Relaxed crystal structures

Li4Mn3Fe3Sb2O16 (P1), relaxed in r2SCAN+U:
{"group": "P1", "cell": {"a": 5.876, "b": 5.925, "c": 9.668, "alpha": 89.94, "beta": 89.5, "gamma": 60.77}, "sites": [["Li", "1a", 0, 0, 0], ["Li", "1a", 0.0001, 0.9845, 0.5003], ["Li", "1a", 0.3331, 0.318, 0.4176], ["Li", "1a", 0.6681, 0.6652, 0.918], ["Mn", "1a", 0.164, 0.168, 0.7251], ["Mn", "1a", 0.1767, 0.6539, 0.7252], ["Mn", "1a", 0.341, 0.8183, 0.224], ["Fe", "1a", 0.6606, 0.1569, 0.7275], ["Fe", "1a", 0.8275, 0.8253, 0.2266], ["Fe", "1a", 0.8318, 0.3309, 0.2266], ["Sb", "1a", 0.3336, 0.3353, 0.9989], ["Sb", "1a", 0.6678, 0.6497, 0.4986], ["O", "1a", 0.0128, 0.9844, 0.8119], ["O", "1a", 0.0146, 0.9861, 0.3137], ["O", "1a", 0.0381, 0.5051, 0.8629], ["O", "1a", 0.1549, 0.1803, 0.102], ["O", "1a", 0.1703, 0.6668, 0.1073], ["O", "1a", 0.3216, 0.3339, 0.6267], ["O", "1a", 0.3334, 0.8071, 0.6023], ["O", "1a", 0.4647, 0.0367, 0.8564], ["O", "1a", 0.5133, 0.9461, 0.3575], ["O", "1a", 0.5151, 0.4527, 0.8653], ["O", "1a", 0.537, 0.482, 0.3658], ["O", "1a", 0.6567, 0.6633, 0.1226], ["O", "1a", 0.6629, 0.1575, 0.1092], ["O", "1a", 0.8117, 0.8359, 0.6034], ["O", "1a", 0.8427, 0.3192, 0.6094], ["O", "1a", 0.9661, 0.514, 0.3591]]}

Fe2O2(TeO3) (P21/c), relaxed in r2SCAN+U:
{"group": "P2_1/c", "cell": {"a": 7.699, "b": 4.955, "c": 10.878, "beta": 103.07}, "sites": [["Fe", "4e", 0.0322, 0.0634, 0.3675], ["Fe", "4e", 0.1838, 0.04, 0.0928], ["Te", "4e", 0.3582, 0.5513, 0.3359], ["O", "4e", 0.0519, 0.7505, 0.4847], ["O", "4e", 0.0945, 0.625, 0.7308], ["O", "4e", 0.2321, 0.1057, 0.6851], ["O", "4e", 0.2594, 0.2078, 0.9362], ["O", "4e", 0.4233, 0.6293, 0.6576]]}

K2Fe2O(BO3)2 (P321), relaxed in r2SCAN+U:
{"group": "P321", "cell": {"a": 8.771, "c": 8.58}, "sites": [["K", "3e", 0.3491, 0, 0], ["K", "3f", 0.3226, 0, 0.5], ["Fe", "2c", 0, 0, 0.2112], ["Fe", "2d", "1/3", "2/3", 0.3071], ["Fe", "2d", "1/3", "2/3", 0.731], ["B", "6g", 0.001, 0.6658, 0.7583], ["O", "1a", 0, 0, 0], ["O", "2d", "1/3", "2/3", 0.519], ["O", "6g", 0.0703, 0.8394, 0.2804], ["O", "6g", 0.1009, 0.5863, 0.2411], ["O", "6g", 0.1763, 0.7417, 0.7973]]}

Sr3Fe3SbSi2O14 (P321), relaxed in r2SCAN+U:
{"group": "P321", "cell": {"a": 8.329, "c": 5.166}, "sites": [["Sr", "3e", 0.4324, 0, 0], ["Fe", "3f", 0.7515, 0, 0.5], ["Sb", "1a", 0, 0, 0], ["Si", "2d", "1/3", "2/3", 0.4628], ["O", "2d", "1/3", "2/3", 0.7726], ["O", "6g", 0.0888, 0.2201, 0.7731], ["O", "6g", 0.168, 0.6932, 0.3315]]}

Ba3Fe3SbSi2O14 (P321), relaxed in r2SCAN+U:
{"group": "P321", "cell": {"a": 8.558, "c": 5.264}, "sites": [["Ba", "3e", 0.4362, 0, 0], ["Fe", "3f", 0.7508, 0, 0.5], ["Sb", "1a", 0, 0, 0], ["Si", "2d", "1/3", "2/3", 0.4795], ["O", "2d", "1/3", "2/3", 0.7831], ["O", "6g", 0.0994, 0.2162, 0.7779], ["O", "6g", 0.1781, 0.7042, 0.3563]]}

NaFe2Mo3O12 (P-1), relaxed in r2SCAN+U:
{"group": "P-1", "cell": {"a": 6.914, "b": 7.022, "c": 11.153, "alpha": 79.75, "beta": 84.14, "gamma": 80.85}, "sites": [["Na", "2i", 0.1566, 0.4241, 0.145], ["Fe", "2i", 0.1877, 0.8291, 0.4918], ["Fe", "2i", 0.2288, 0.22, 0.8845], ["Mo", "2i", 0.2427, 0.901, 0.1474], ["Mo", "2i", 0.275, 0.2949, 0.5454], ["Mo", "2i", 0.2939, 0.7123, 0.8161], ["O", "2i", 0.0654, 0.7509, 0.1283], ["O", "2i", 0.1172, 0.1357, 0.5095], ["O", "2i", 0.1659, 0.7622, 0.6844], ["O", "2i", 0.1855, 0.1462, 0.0681], ["O", "2i", 0.1972, 0.5046, 0.9113], ["O", "2i", 0.2097, 0.5336, 0.4709], ["O", "2i", 0.2301, 0.9151, 0.3009], ["O", "2i", 0.2572, 0.2924, 0.7063], ["O", "2i", 0.255, 0.9293, 0.8863], ["O", "2i", 0.4583, 0.3485, 0.2205], ["O", "2i", 0.4826, 0.7918, 0.5], ["O", "2i", 0.4833, 0.7947, 0.1043]]}
